Relaxed point defects in Cu2Al2Te3S (C2)

Each is one defect in a periodic cell, named by the atoms that it adds and removes. Nearby atoms may have rearranged, and its site needn't be the most stable one. Unless it was free, the lattice is the bulk crystal's, which may come from another functional.

Al in place of one Te atom (Al13Cu12S6Te17, charge -1), loosely relaxed in r2SCAN+rVV10:
48
Lattice="3.854 -8.7367 5.2403 3.854 8.7367 5.2403 -5.17 0 10.4581" pbc="T T T"
Te 1.248 -1.626 3.968
Te 1.279 4.14 3.982
Cu -0.708 -0.036 4.439
Te 3.853 1.304 5.239
Te 3.852 7.124 5.239
Cu 2.199 -2.779 6.074
Cu 1.996 2.927 6.11
Te 0.224 -4.49 6.474
Te 0.036 1.295 6.508
Al 4.168 -6.027 7.134
Al 4.398 -0.249 7.299
Al 4.361 5.511 7.259
S 2.529 -7.492 7.908
S 2.59 -1.529 7.928
S 2.525 4.252 7.895
Al 0.775 -6.146 8.436
Al 0.766 -0.251 8.478
Al 0.667 5.509 8.462
Te -1.314 -1.647 9.205
Te 5.164 1.316 9.222
Cu 3.194 -2.971 9.621
Cu -3.261 -0.014 9.616
Cu 3.215 2.94 9.65
Te 1.267 -4.539 10.467
Te 1.262 1.413 10.465
Te 1.27 7.09 10.467
Cu -0.655 -2.97 11.315
Cu 5.797 -0.017 11.32
Cu -0.688 2.939 11.282
Te 3.846 -1.644 11.73
Te -2.642 1.321 11.717
Al 1.756 -6.147 12.501
Al 1.768 -0.245 12.454
Al 1.865 5.507 12.473
S 0.002 -7.492 13.029
S -0.05 -1.523 13.005
S 0.008 4.251 13.037
Al -1.861 -0.244 13.634
Al -1.828 5.512 13.673
Al -1.645 -6.033 13.802
Te 2.498 1.295 14.427
Te 2.306 -4.487 14.461
Cu 0.54 2.931 14.825
Cu 0.329 -2.776 14.86
Al -1.314 -4.367 15.692
Cu 3.253 -0.036 16.493
Te 1.296 -1.623 16.963
Te 1.257 4.141 16.953

Al in place of one Te atom (Al13Cu12S6Te17, charge -3), relaxed in r2SCAN+rVV10:
48
Lattice="3.854 -8.7367 5.2403 3.854 8.7367 5.2403 -5.17 0 10.4581" pbc="T T T"
Te 1.207 -1.625 3.995
Te 1.247 4.135 3.964
Cu -0.735 0.013 4.36
Te 3.854 1.239 5.239
Cu 2.041 -2.913 6.11
Cu 2.009 2.907 6.067
Te 0.018 1.296 6.486
Al 4.221 -5.911 6.935
Al 4.433 5.539 7.24
Al 4.361 -0.338 7.302
S 2.553 -7.385 7.843
S 2.63 4.237 7.828
S 2.513 -1.574 7.903
Al 0.768 -6.111 8.401
Al 0.771 5.455 8.447
Al 0.741 -0.256 8.466
Te -1.336 -1.65 9.188
Te 5.144 1.274 9.17
Te -1.389 4.232 9.236
Cu 3.184 -2.948 9.626
Cu -3.244 0.026 9.618
Cu 3.221 2.903 9.603
Te 1.267 -4.536 10.467
Te 1.266 1.395 10.465
Te 1.263 7.099 10.465
Cu -0.648 -2.949 11.307
Cu 5.785 0.02 11.319
Cu -0.689 2.895 11.336
Te 3.873 -1.652 11.747
Te 3.915 4.234 11.707
Te -2.614 1.269 11.776
Al 1.765 -6.11 12.535
Al 1.793 -0.256 12.46
Al 1.758 5.464 12.488
S 0.023 -1.575 13.028
S -0.018 -7.389 13.088
S -0.094 4.24 13.102
Al -1.828 -0.346 13.639
Al -1.897 5.542 13.694
Al -1.688 -5.915 13.995
Te 2.514 1.292 14.443
Cu 0.487 -2.903 14.825
Cu 0.529 2.91 14.864
Al -1.319 -4.162 15.693
Te -1.314 7.161 15.697
Cu 3.269 0.012 16.571
Te 1.324 -1.619 16.943
Te 1.29 4.133 16.968

Al in place of one Te atom (Al13Cu12S6Te17, charge -2, atomic moments summing to 0.4 μB), relaxed in r2SCAN+rVV10:
48
Lattice="3.854 -8.7367 5.2403 3.854 8.7367 5.2403 -5.17 0 10.4581" pbc="T T T"
Te 1.231 -1.63 3.983
Te 1.26 4.139 3.968
Cu -0.716 -0.012 4.396
Te 3.853 1.272 5.238
Te 3.854 7.143 5.239
Cu 2.098 -2.853 6.108
Cu 2 2.918 6.084
Te 0.121 -4.495 6.473
Te 0.029 1.295 6.497
Al 4.183 -5.968 7.028
Al 4.398 5.525 7.249
Al 4.381 -0.29 7.298
S 2.537 -7.436 7.879
S 2.552 -1.546 7.918
S 2.578 4.244 7.861
Al 0.765 -6.127 8.421
Al 0.727 5.488 8.449
Al 0.748 -0.258 8.47
Te -1.332 -1.647 9.199
Te 5.16 1.295 9.195
Cu 3.189 -2.958 9.623
Cu -3.258 0.007 9.615
Cu 3.215 2.912 9.623
Te 1.266 -4.535 10.468
Te 1.265 1.39 10.466
Te 1.266 7.095 10.466
Cu -0.652 -2.958 11.311
Cu 5.796 0.004 11.32
Cu -0.682 2.907 11.312
Te 3.866 -1.646 11.735
Te -2.631 1.296 11.742
Al 1.766 -6.127 12.516
Al 1.786 -0.256 12.461
Al 1.803 5.491 12.485
S -0.015 -1.544 13.014
S -0.005 -7.438 13.055
S -0.045 4.245 13.071
Al -1.847 -0.292 13.637
Al -1.865 5.528 13.685
Al -1.654 -5.971 13.907
Te 2.503 1.293 14.438
Te 2.41 -4.498 14.465
Cu 0.436 -2.848 14.827
Cu 0.535 2.921 14.849
Al -1.314 -4.25 15.693
Cu 3.254 -0.013 16.536
Te 1.305 -1.624 16.953
Te 1.275 4.138 16.966

Al in place of one Cu atom (Al13Cu11S6Te18, charge +2), loosely relaxed in r2SCAN+rVV10:
48
Lattice="3.854 -8.7367 5.2403 3.854 8.7367 5.2403 -5.17 0 10.4581" pbc="T T T"
Te 1.293 -1.673 3.95
Te 1.245 4.228 3.985
Al -0.678 -0.06 4.447
Te 3.851 -4.492 5.243
Te 3.87 1.348 5.266
Cu 1.993 2.928 6.044
Cu 1.971 -2.93 6.114
Te 0.02 1.329 6.54
Al 4.326 5.491 7.18
Al 4.43 -6.057 7.261
Al 4.394 -0.271 7.285
S 2.578 -1.575 7.833
S 2.575 -7.412 7.902
S 2.551 4.215 7.851
Al 0.727 5.502 8.346
Al 0.689 -6.074 8.479
Al 0.784 -0.338 8.495
Te -1.351 -1.61 9.22
Te -1.344 4.201 9.212
Te 5.106 1.286 9.256
Cu 3.151 -2.89 9.605
Cu -3.291 0.016 9.606
Cu 3.149 2.896 9.615
Te 1.261 -4.465 10.461
Te 1.263 1.328 10.463
Te 1.219 7.117 10.456
Cu -0.623 -2.887 11.326
Cu -0.607 2.918 11.314
Cu 5.839 -0.009 11.355
Te 3.868 -1.602 11.704
Te -2.554 1.297 11.702
Te 3.886 4.187 11.71
Al 1.7 -6.051 12.493
Al 1.767 -0.279 12.492
Al 1.822 5.504 12.557
S -0.038 -7.396 13.089
S -0.037 -1.569 13.093
S -0.023 4.258 13.067
Al -1.849 -6.105 13.681
Al -1.774 -0.201 13.674
Al -1.825 5.557 13.663
Te 2.489 1.293 14.454
Cu 0.568 2.951 14.847
Cu 0.567 -2.898 14.851
Te -1.314 7.162 15.689
Cu 3.212 0.041 16.562
Te 1.299 -1.621 16.95
Te 1.3 4.21 16.963

Al in place of one Cu atom (Al13Cu11S6Te18, charge +1, atomic moments summing to 0.4 μB), relaxed in r2SCAN+rVV10:
48
Lattice="3.854 -8.7367 5.2403 3.854 8.7367 5.2403 -5.17 0 10.4581" pbc="T T T"
Te 1.212 -1.607 3.972
Te 1.251 4.226 3.993
Al -0.936 0.013 4.291
Te 3.86 1.31 5.28
Cu 1.935 -2.892 6.114
Cu 1.972 2.893 6.061
Te 0.007 1.271 6.502
Al 4.484 -5.916 7.15
Al 4.335 5.52 7.225
Al 4.385 -0.303 7.292
S 2.655 -7.213 7.678
S 2.549 4.224 7.843
S 2.571 -1.592 7.867
Al 0.765 -6.071 8.446
Al 0.748 5.515 8.436
Al 0.763 -0.336 8.476
Te -1.352 -1.641 9.221
Te 5.112 1.294 9.228
Te -1.338 4.184 9.203
Cu -3.28 0.004 9.6
Cu 3.161 2.913 9.61
Cu 3.163 -2.887 9.651
Te 1.272 -4.477 10.476
Te 1.281 1.332 10.452
Te 1.187 6.968 10.616
Cu -0.611 -2.884 11.333
Cu 5.845 0.006 11.323
Cu -0.604 2.903 11.313
Te -2.557 1.304 11.691
Te 3.872 4.189 11.728
Te 3.9 -1.602 11.756
Al 1.739 -6.089 12.487
Al 1.795 -0.25 12.495
Al 1.75 5.389 12.625
S -0.032 -7.4 13.09
S -0.027 -1.524 13.07
S -0.075 4.135 13.16
Al -1.831 -6.092 13.676
Al -1.819 -0.216 13.674
Al -1.818 5.535 13.688
Te 2.562 1.281 14.47
Cu 0.62 -2.852 14.799
Cu 0.59 2.865 14.922
Te -1.31 -4.371 15.606
Te -1.305 7.158 15.694
Cu 3.236 -0.003 16.584
Te 1.302 -1.639 16.966
Te 1.297 4.224 16.972

One Cu vacancy (Al24Cu23S12Te36, charge -1), relaxed in r2SCAN+rVV10:
95
Lattice="1.269 8.7367 10.4693 -1.269 8.7367 -10.4693 -12.878 5.8245 -0.0226" pbc="T T T"
S -2.558 10.109 -7.865
S -9.007 12.986 -7.861
Al -4.332 11.378 -7.294
Al -10.857 14.242 -7.272
Te -6.435 10.036 -6.494
Te -13.006 13.051 -6.487
Cu -8.398 11.64 -6.103
Te -10.306 10.075 -5.253
Te -10.299 15.883 -5.267
Te -3.759 7.154 -5.216
Te -3.857 12.969 -5.233
Cu -12.199 11.704 -4.457
Cu -5.674 8.712 -4.406
Cu -5.728 14.566 -4.388
Cu -12.224 17.428 -4.383
Te -1.281 9.943 -4.084
Te -1.247 4.215 -3.979
Te -7.667 7.126 -4
Te -7.685 12.947 -3.996
Al -3.375 5.549 -3.224
Al -9.773 8.465 -3.233
Al -3.282 11.337 -3.228
Al -9.792 14.29 -3.236
S -5.13 10.076 -2.634
S -11.601 13.005 -2.65
S -5.142 15.898 -2.614
S -11.596 18.796 -2.642
Al -0.54 8.504 -2.071
Al -6.935 11.371 -2.051
Al -0.514 2.648 -2.032
Al -6.959 5.545 -2.043
Al -0.513 14.279 -2.011
Al -6.953 17.193 -2.03
Te -2.602 7.112 -1.257
Te -9.04 10.041 -1.276
Te -2.609 12.932 -1.26
Te -9.052 15.851 -1.266
Cu -11.005 5.831 -0.855
Cu -4.554 8.732 -0.868
Cu -10.988 11.67 -0.894
Cu -11.005 17.474 -0.862
Cu -4.559 2.902 -0.841
Cu -4.547 14.561 -0.844
Te -6.449 7.155 -0.015
Te -12.864 10.081 -0.036
Te -0.009 10.056 0.001
Te -6.438 12.969 -0.012
Te 0.002 15.877 0.013
Te -6.442 18.789 0.001
Cu -1.878 5.833 0.85
Cu -8.336 8.745 0.835
Cu -8.316 14.568 0.842
Cu -8.327 20.389 0.839
Cu -1.88 11.658 0.855
Cu -1.873 17.491 0.866
Te -3.841 4.221 1.244
Te -10.276 7.124 1.245
Te -3.833 10.026 1.241
Te -10.269 12.942 1.232
Te -10.282 18.774 1.239
Te -3.816 15.845 1.263
Al -5.94 5.552 2.015
Al -12.398 8.461 1.993
Al -5.922 11.376 2.025
Al -12.365 14.289 2.006
Al -5.905 17.194 2.033
Al -12.348 20.148 2.073
S -1.288 7.161 2.625
S -7.733 10.078 2.602
S -1.288 12.995 2.622
S -7.727 15.904 2.611
Al -3.1 8.459 3.198
Al -9.55 11.365 3.192
Al -9.535 17.209 3.189
Al -3.076 14.309 3.264
Te -5.195 7.12 3.975
Te -11.632 10.016 3.964
Te -5.19 12.945 3.979
Te -11.628 15.856 3.967
Cu -0.703 5.814 4.388
Cu -7.15 8.736 4.369
Cu -0.703 11.655 4.39
Cu -7.142 14.562 4.378
Te -2.588 10.058 5.231
Te -9.024 12.968 5.223
Cu -4.474 11.651 6.082
Cu -10.902 14.567 6.073
Te 0.026 7.113 6.491
Te -6.42 10.022 6.477
Al -2.066 8.462 7.265
Al -8.521 11.361 7.252
S -10.311 15.905 7.839
S -3.891 12.967 7.865
Te -1.335 10.03 9.219
Te -7.789 12.941 9.202
